Relaxed structures: P-31m Ta2N(0001) on I4/mmm WSi2(110)

3 cells of Ta2N(0001) on 4 of WSi2(110), with [01-10] along [1-11]; the film is strained by −0.9% and −1.6% in the plane and +1.5% along its normal. The learned potential PET-MAD placed the film on the substrate, for up to three pairs of terminations. DFT then relaxed up to 6 Å on each side of the interface, with the rest of the substrate held and the rest of the film rigid, and the same atoms of each slab alone.

The interface (27 N, 48 Si, 54 Ta and 24 W atoms), relaxed in r2SCAN+rVV10:
153
Lattice="9.0159 0 0 -4.4626 7.834 0 0 0 40.32" pbc="T T F"
Si 3.411 0.643 6.621
Si 7.919 0.643 6.621
Si -1.134 3.282 6.621
Si 3.374 3.282 6.621
Si 1.18 4.56 6.621
Si 5.688 4.56 6.621
Si -3.365 7.199 6.621
Si 1.143 7.199 6.621
W 1.141 1.959 6.78
W 5.649 1.959 6.78
W -1.09 5.876 6.78
W 3.418 5.876 6.78
Si 2.262 1.307 8.905
Si 6.77 1.307 8.905
Si 0.017 2.612 8.903
Si 4.525 2.612 8.903
Si 0.03 5.224 8.905
Si 4.538 5.224 8.905
Si -2.215 6.529 8.903
Si 2.293 6.529 8.903
W 0.001 0.002 8.978
W 4.509 0.002 8.978
W -2.23 3.919 8.978
W 2.278 3.919 8.978
Si 3.393 0.648 11.182
Si 7.901 0.648 11.182
W 1.138 1.959 11.182
W 5.646 1.959 11.182
Si -1.117 3.269 11.182
Si 3.392 3.269 11.182
Si 1.162 4.565 11.182
Si 5.67 4.565 11.182
W -1.093 5.875 11.182
W 3.415 5.875 11.182
Si -3.348 7.186 11.182
Si 1.16 7.186 11.182
Si 2.261 1.304 13.429
Si 0.027 2.599 13.433
W -2.229 3.918 13.436
Si 4.523 5.228 13.43
Si 2.291 6.527 13.428
Si 6.755 1.303 13.452
Si 4.528 2.598 13.453
W 2.273 3.915 13.452
Si 0.023 5.232 13.451
Si -2.202 6.526 13.455
W 0.044 7.83 13.459
W 4.553 7.829 13.452
Si 5.68 4.555 15.646
Si 7.888 0.642 15.733
W 1.147 1.935 15.689
W 5.649 1.968 15.707
Si -1.133 3.27 15.653
Si 3.39 3.257 15.73
Si 1.145 4.568 15.727
W -1.092 5.875 15.735
W 3.396 5.879 15.689
Si -3.332 7.177 15.727
Si 3.394 0.65 15.76
Si 1.167 7.186 15.755
Si -0.007 2.628 17.721
Si 4.576 5.211 17.716
W 2.24 3.89 17.94
W 6.774 3.91 17.937
W 4.569 0.074 17.955
W 4.548 7.789 17.963
Si 2.201 1.276 18.099
Si 6.822 1.345 18.107
Si 4.525 2.68 18.085
Si -0.023 5.208 18.149
Si 2.323 6.442 18.085
Si -2.18 6.506 18.135
Ta -0.117 2.435 20.206
Ta 4.342 5.049 20.195
Ta 2.975 2.403 20.35
Ta 2.881 7.695 20.343
Ta 5.863 2.416 20.369
Ta -1.617 5.019 20.402
Ta 1.416 5.101 20.385
Ta -3.118 7.69 20.401
Ta -0.211 7.509 20.473
N 1.341 3.271 21.522
N 5.806 0.655 21.606
N -3.189 5.874 21.568
Ta 1.306 1.526 22.763
Ta 4.309 1.518 22.817
Ta 7.335 1.527 22.79
Ta -0.186 4.128 22.769
Ta 2.83 4.123 22.783
Ta 5.806 4.125 22.762
Ta -1.695 6.734 22.839
Ta 1.333 6.747 22.821
Ta 4.311 6.731 22.755
N -0.196 0.643 24.032
N -1.694 3.268 24.036
N 2.836 5.863 24.05
N 2.789 0.653 24.058
N 4.32 3.261 24.053
N -0.175 5.86 24.056
Ta -0.191 2.387 25.3
Ta 2.815 2.376 25.31
Ta 5.816 2.386 25.303
Ta -1.683 4.987 25.305
Ta 1.32 4.99 25.302
Ta 4.326 4.994 25.314
Ta -3.185 7.608 25.305
Ta -0.169 7.607 25.322
Ta 2.847 7.603 25.301
N 5.805 0.647 26.523
N 1.312 3.258 26.523
N -3.18 5.87 26.523
Ta 1.303 1.517 27.75
Ta 7.312 1.519 27.75
Ta 2.82 4.13 27.75
Ta 5.826 4.128 27.75
Ta -1.673 6.742 27.75
Ta 1.333 6.739 27.75
Ta 4.305 1.517 27.753
Ta -0.187 4.128 27.753
Ta 4.336 6.74 27.753
N 2.799 0.646 29.022
N -0.204 0.651 29.02
N -1.694 3.257 29.022
N 4.319 3.262 29.02
N -0.173 5.874 29.02
N 2.829 5.868 29.022
Ta -0.194 2.386 30.284
Ta 2.813 2.385 30.278
Ta 5.816 2.389 30.28
Ta -1.679 4.996 30.278
Ta 1.323 5 30.28
Ta 4.329 4.997 30.284
Ta -3.17 7.611 30.28
Ta -0.164 7.608 30.284
Ta 2.844 7.607 30.278
N 5.811 0.649 31.475
N 1.318 3.26 31.475
N -3.175 5.872 31.475
Ta 1.309 1.486 32.737
Ta 4.285 1.535 32.74
Ta 7.348 1.535 32.731
Ta -0.208 4.146 32.74
Ta 2.855 4.146 32.731
Ta 5.832 4.097 32.737
Ta 1.339 6.708 32.737
Ta -1.638 6.758 32.731
Ta 4.316 6.757 32.74
N -0.194 0.642 33.713
N 2.812 0.643 33.714
N -1.681 3.255 33.714
N 4.329 3.253 33.713
N -0.164 5.864 33.713
N 2.842 5.866 33.714

The strained slab of P-31m Ta2N(0001) alone (27 N and 54 Ta atoms), relaxed in r2SCAN+rVV10:
81
Lattice="9.0159 0 0 -4.4626 7.834 0 0 0 26.88" pbc="T T F"
Ta -0.278 2.266 6.807
Ta 2.865 2.259 6.787
Ta 5.795 2.38 6.818
Ta -1.625 4.87 6.791
Ta 4.242 4.877 6.812
Ta 1.302 4.99 6.814
Ta -0.25 7.488 6.81
Ta 2.897 7.482 6.79
Ta -3.191 7.603 6.817
N 5.785 0.559 7.949
N 1.292 3.171 7.949
N -3.201 5.782 7.949
Ta 1.279 1.448 9.199
Ta 4.292 1.425 9.204
Ta 7.273 1.42 9.204
Ta -0.202 4.037 9.202
Ta 2.781 4.032 9.201
Ta 5.802 4.06 9.201
Ta -1.712 6.643 9.203
Ta 4.322 6.648 9.204
Ta 1.31 6.671 9.201
N -0.224 0.562 10.45
N 2.776 0.557 10.45
N -1.716 3.168 10.45
N 4.298 3.174 10.45
N -0.194 5.784 10.45
N 2.807 5.778 10.45
Ta -0.215 2.299 11.715
Ta 2.796 2.295 11.703
Ta 5.794 2.298 11.715
Ta -1.696 4.906 11.703
Ta 1.302 4.91 11.715
Ta 4.308 4.911 11.715
Ta -3.191 7.521 11.715
Ta -0.185 7.522 11.715
Ta 2.827 7.518 11.703
N 5.789 0.555 12.934
N 1.296 3.167 12.934
N -3.197 5.778 12.934
Ta 1.286 1.425 14.16
Ta 4.289 1.426 14.163
Ta 7.296 1.428 14.16
Ta -0.204 4.037 14.163
Ta 2.803 4.039 14.16
Ta 5.809 4.037 14.16
Ta 1.316 6.648 14.16
Ta 4.319 6.648 14.163
Ta -1.69 6.65 14.16
N -0.22 0.56 15.431
N 2.783 0.554 15.432
N -1.71 3.166 15.432
N 4.303 3.171 15.431
N -0.19 5.782 15.431
N 2.813 5.777 15.432
Ta -0.211 2.294 16.694
Ta 2.797 2.293 16.688
Ta 5.799 2.297 16.69
Ta -1.696 4.905 16.688
Ta 1.306 4.909 16.69
Ta 4.312 4.906 16.694
Ta -3.187 7.52 16.69
Ta -0.18 7.517 16.694
Ta 2.827 7.516 16.688
N 5.795 0.557 17.886
N 1.302 3.169 17.886
N -3.191 5.78 17.886
Ta 1.292 1.394 19.147
Ta 7.331 1.444 19.142
Ta 5.815 4.006 19.147
Ta 2.838 4.055 19.142
Ta 1.323 6.617 19.147
Ta -1.654 6.666 19.142
Ta 4.269 1.443 19.151
Ta -0.224 4.055 19.151
Ta 4.299 6.666 19.151
N -0.211 0.55 20.123
N 2.795 0.552 20.125
N -1.698 3.163 20.125
N 4.312 3.162 20.123
N -0.18 5.773 20.123
N 2.825 5.774 20.125
